Relaxed surfaces of KNiBO3 (P213)

Miller indices refer to the conventional cell with roughly a = 6.8 Å. A slab's termination, or an adsorbate's site, needn't be the most stable one. Unless it was free, the lattice is the bulk crystal's, which may come from another functional.

A (100) slab (8 B, 8 K, 8 Ni and 24 O atoms), relaxed in r2SCAN+U:
48
Lattice="6.8106 0 0 0 6.812 0 0 0 29.0178" pbc="T T F"
O 3.872 2.994 7.972
K 6.111 4.278 8.424
Ni 4.516 1.343 8.758
B 2.799 2.905 8.804
O 6.415 1.604 9.127
O 1.799 3.766 9.072
O 2.803 1.704 9.602
O 5.191 6.535 9.854
B 6.3 0.537 9.998
K 2.576 5.908 10.309
Ni 1.028 2.434 10.389
O 0.345 0.393 11.041
O 6.491 3.88 11.208
Ni 5.838 5.799 11.836
K 4.263 2.516 11.93
B 0.598 3.983 12.221
O 1.641 3.091 12.315
O 3.948 5.144 12.519
O 0.526 5.026 13.114
O 5.052 0.278 13.315
B 4.023 6.184 13.412
K 0.895 0.861 13.696
Ni 2.415 4.372 13.794
O 3.117 6.276 14.437
O 3.693 2.87 14.581
Ni 4.395 0.966 15.224
K 5.916 4.267 15.321
B 2.787 2.778 15.606
O 1.759 3.684 15.703
O 6.285 1.62 15.904
O 2.862 1.738 16.498
O 5.17 6.497 16.703
B 6.212 0.577 16.797
K 2.548 5.922 17.088
Ni 0.972 2.393 17.182
O 0.319 0.474 17.81
O 6.466 3.799 17.977
Ni 5.783 5.84 18.629
K 4.235 2.502 18.709
B 0.511 3.943 19.02
O 1.62 3.129 19.163
O 4.008 5.11 19.416
O 5.012 0.36 19.946
O 0.396 5.01 19.891
B 4.011 6.311 20.214
Ni 2.294 4.749 20.26
K 0.699 0.872 20.594
O 2.939 6.4 21.046

A (201) slab (16 B, 16 K, 16 Ni and 48 O atoms), relaxed in r2SCAN+U:
96
Lattice="6.8106 0 0 0 15.2225 0 0 0 28.1853" pbc="T T F"
O 4.428 1.601 7.849
O 3.581 13.896 8.425
Ni 2.991 0.578 8.599
Ni 4.283 12.119 8.822
B 4.386 2.377 8.959
K 4.411 5.767 9.148
O 6.561 7.437 9.102
K 2.381 9.172 9.186
O 4.926 10.307 9.262
B 2.513 13.602 9.272
O 6.153 12.309 9.362
O 5.312 3.21 9.481
B 6.092 10.939 9.611
O 1.681 14.604 9.614
K 5.955 15.039 9.572
O 3.233 2.116 9.795
O 1.724 6.115 9.754
O 2.516 12.306 9.764
K 1.008 3.632 9.994
B 0.673 6.959 9.974
O 0.277 10.367 10.341
Ni 5.851 8.646 10.533
Ni 0.834 12.285 10.838
O 3.959 7.827 10.866
Ni 4.476 2.956 11.317
O 0.598 7.491 11.289
Ni 2.429 6.56 11.611
O 3.768 4.895 11.692
O 5.209 1.056 12.03
K 2.543 0.435 12.084
B 4.036 8.364 12.128
O 6.522 13.407 12.125
K 4.229 11.789 12.213
O 6.342 3.139 12.28
O 5.076 9.21 12.445
B 2.835 4.322 12.515
B 6.239 1.802 12.559
O 2.887 2.977 12.79
O 1.58 12.117 12.79
K 5.985 5.823 12.928
O 1.792 5.07 13.006
O 3.129 8.007 13.087
K 0.886 9.478 13.071
B 0.58 13.006 13.12
O 0.307 1.218 13.441
Ni 5.789 14.839 13.474
Ni 1.005 3.28 13.74
O 3.892 13.948 13.81
Ni 4.409 8.968 14.448
O 0.486 13.522 14.379
O 3.712 11.03 14.747
Ni 2.383 12.632 14.715
K 4.292 2.768 15.119
O 6.535 4.241 15.1
B 3.986 14.464 15.069
O 5.196 7.178 15.181
K 2.579 6.425 15.262
O 4.985 0.132 15.398
O 6.291 9.272 15.398
B 2.833 10.445 15.629
O 1.67 3.038 15.742
B 6.238 7.926 15.674
O 2.936 9.108 15.907
K 0.825 0.458 15.977
B 0.63 3.884 16.06
K 5.947 11.813 16.107
O 3.117 14.062 16.063
O 1.803 11.192 16.158
O 0.361 7.353 16.496
Ni 5.834 5.688 16.577
O 4.003 4.756 16.898
Ni 1.07 9.292 16.871
O 0.553 4.42 17.321
Ni 4.238 15.186 17.351
Ni 2.445 3.603 17.654
O 3.682 1.881 17.848
B 4.077 5.289 18.213
K 4.412 8.617 18.195
O 5.129 6.133 18.433
O 6.638 10.131 18.393
O 5.921 15.164 18.423
B 2.686 1.309 18.577
K 2.55 12.43 18.623
O 5.086 12.865 18.576
O 1.907 9.038 18.706
O 2.747 15.162 18.826
O 1.519 1.941 18.927
B 5.918 13.867 18.916
K 5.787 3.078 19.006
K 1.003 6.481 19.042
O 3.154 4.812 19.085
B 0.98 9.87 19.229
Ni 0.877 0.129 19.366
Ni 6.396 11.669 19.589
O 0.175 13.574 19.763
O 1.022 10.647 20.339

A (110) slab (12 B, 12 K, 12 Ni and 36 O atoms), relaxed in r2SCAN+U:
72
Lattice="6.812 0 0 0 9.6175 0 0 0 30.1225" pbc="T T F"
K 4.324 7.354 7.892
O 6.529 8.829 8.299
O 1.779 7.486 8.507
K 2.428 0.924 9.02
B 0.67 8.123 8.966
O 5.067 1.83 9.349
Ni 4.456 3.731 9.501
B 6.221 2.344 9.89
O 6.331 3.733 9.931
O 3.73 5.559 9.925
O 3.951 8.66 10.141
Ni 5.863 9.555 10.053
O 2.722 3.462 10.31
Ni 2.39 7.267 10.419
O 0.55 8.166 10.392
O 0.326 1.58 10.537
B 2.696 4.845 10.495
O 1.731 5.403 11.259
Ni 0.947 3.419 11.431
K 5.964 6.148 11.428
B 4.041 8.741 11.505
O 5.083 9.416 12.089
O 3.127 8.083 12.291
K 4.278 2.344 12.617
K 0.896 9.585 12.705
O 6.504 3.895 13.034
O 1.669 2.595 13.233
B 0.613 3.245 13.824
K 2.524 5.931 13.84
Ni 4.394 8.57 13.88
O 5.151 6.576 14.047
O 3.697 0.784 14.747
B 6.2 7.154 14.718
O 6.306 8.517 14.797
O 3.923 3.826 14.933
Ni 5.821 4.762 14.873
Ni 2.415 2.373 15.25
O 0.517 3.309 15.189
O 2.9 8.236 15.326
O 0.291 6.352 15.376
B 2.794 9.599 15.404
O 1.745 0.56 16.075
Ni 0.988 8.183 16.242
K 5.93 1.205 16.282
B 4.019 3.89 16.299
O 5.075 4.541 16.89
O 3.098 3.24 17.088
K 4.302 7.168 17.417
K 0.873 4.792 17.505
O 6.533 8.67 17.831
O 1.677 7.337 18.033
B 0.635 8.012 18.617
K 2.558 0.988 18.695
Ni 4.353 3.717 18.691
O 5.137 1.733 18.863
B 6.102 2.29 19.627
O 3.732 5.556 19.586
O 3.956 8.587 19.73
Ni 5.796 9.486 19.703
O 6.128 3.673 19.812
O 0.545 8.093 19.981
Ni 2.457 7.198 20.069
O 0.324 1.577 20.198
O 2.925 3.403 20.192
B 2.815 4.792 20.232
Ni 1.05 3.405 20.622
O 1.661 5.306 20.773
K 5.834 6.212 21.102
B 4.076 8.63 21.157
O 5.185 9.267 21.616
O 3.123 7.924 21.823
K 0.918 9.399 22.23

A (210) slab (16 B, 16 K, 16 Ni and 48 O atoms), relaxed in r2SCAN+U:
96
Lattice="6.812 0 0 0 15.22 0 0 0 28.5161" pbc="T T F"
K 2.64 13.816 7.619
O 3.86 11.613 8.074
O 5.188 14.511 8.072
Ni 5.515 12.515 8.389
K 4.31 5.131 8.62
B 6.417 14.604 8.739
O 0.385 13.502 8.786
Ni 4.695 0.95 9.064
O 1.78 4.888 9.256
O 6.591 0.57 9.424
B 3.895 11.174 9.376
O 6.551 6.273 9.452
O 2.918 0.452 9.795
O 3.96 2.56 9.894
B 0.682 5.399 9.882
O 3.011 10.455 10.083
O 5.057 11.635 10.082
B 2.889 1.781 10.254
K 2.462 7.865 10.682
Ni 1.088 0.274 10.889
K 0.846 11.624 10.888
Ni 2.388 4.203 11.037
O 1.868 2.155 11.07
O 3.985 5.541 11.168
O 0.561 5.019 11.261
O 5.069 8.421 11.307
Ni 5.883 6.493 11.35
Ni 4.327 10.331 11.627
K 4.291 13.924 11.599
K 5.985 2.873 11.679
B 6.148 8.799 12.049
O 1.613 14.018 12.211
O 0.304 7.883 12.394
O 6.551 0.221 12.459
B 4.061 5.213 12.497
O 6.237 10.086 12.539
O 2.87 9.647 12.949
O 3.118 4.357 13.027
B 0.589 14.5 13.004
O 3.678 11.887 13.095
O 5.095 5.647 13.274
B 2.775 10.91 13.45
Ni 0.97 9.28 13.779
K 2.506 1.908 13.852
K 0.898 5.706 13.949
Ni 2.394 13.195 14.065
O 5.13 2.376 14.245
O 3.876 14.732 14.208
O 1.724 11.257 14.271
O 0.47 14.122 14.308
Ni 5.8 0.439 14.451
K 4.304 7.928 14.567
Ni 4.376 4.353 14.737
K 5.912 11.726 14.664
B 6.181 2.724 15.066
O 1.69 7.987 15.243
O 0.272 1.747 15.421
O 6.524 9.277 15.489
B 3.995 14.354 15.512
O 6.276 3.987 15.567
O 2.831 3.548 15.977
B 0.655 8.421 16.019
O 3.71 5.751 16.122
O 3.145 13.413 16.058
O 5.019 14.835 16.305
B 2.742 4.835 16.467
K 2.579 10.761 16.837
Ni 0.921 3.303 16.89
K 0.885 14.93 16.917
O 1.663 5.213 17.21
Ni 2.477 7.141 17.166
O 0.579 8.093 17.348
O 3.967 8.615 17.255
O 5.274 11.479 17.447
Ni 5.794 9.431 17.479
K 4.252 2.01 17.628
Ni 4.494 13.36 17.627
K 5.868 5.769 17.834
B 6.295 11.853 18.262
O 1.651 1.999 18.434
O 6.417 3.179 18.433
B 4.088 8.235 18.634
O 0.554 11.074 18.622
O 6.324 13.182 18.721
B 0.489 2.46 19.141
O 3.145 7.361 19.065
O 3.185 13.064 19.092
O 5.186 8.746 19.26
Ni 1.289 12.683 19.452
O 3.791 0.131 19.73
B 3.011 14.25 19.777
K 0.904 8.503 19.896
Ni 2.109 1.119 20.127
O 0.454 2.02 20.442
O 1.782 14.342 20.444
K 6.046 15.038 20.897
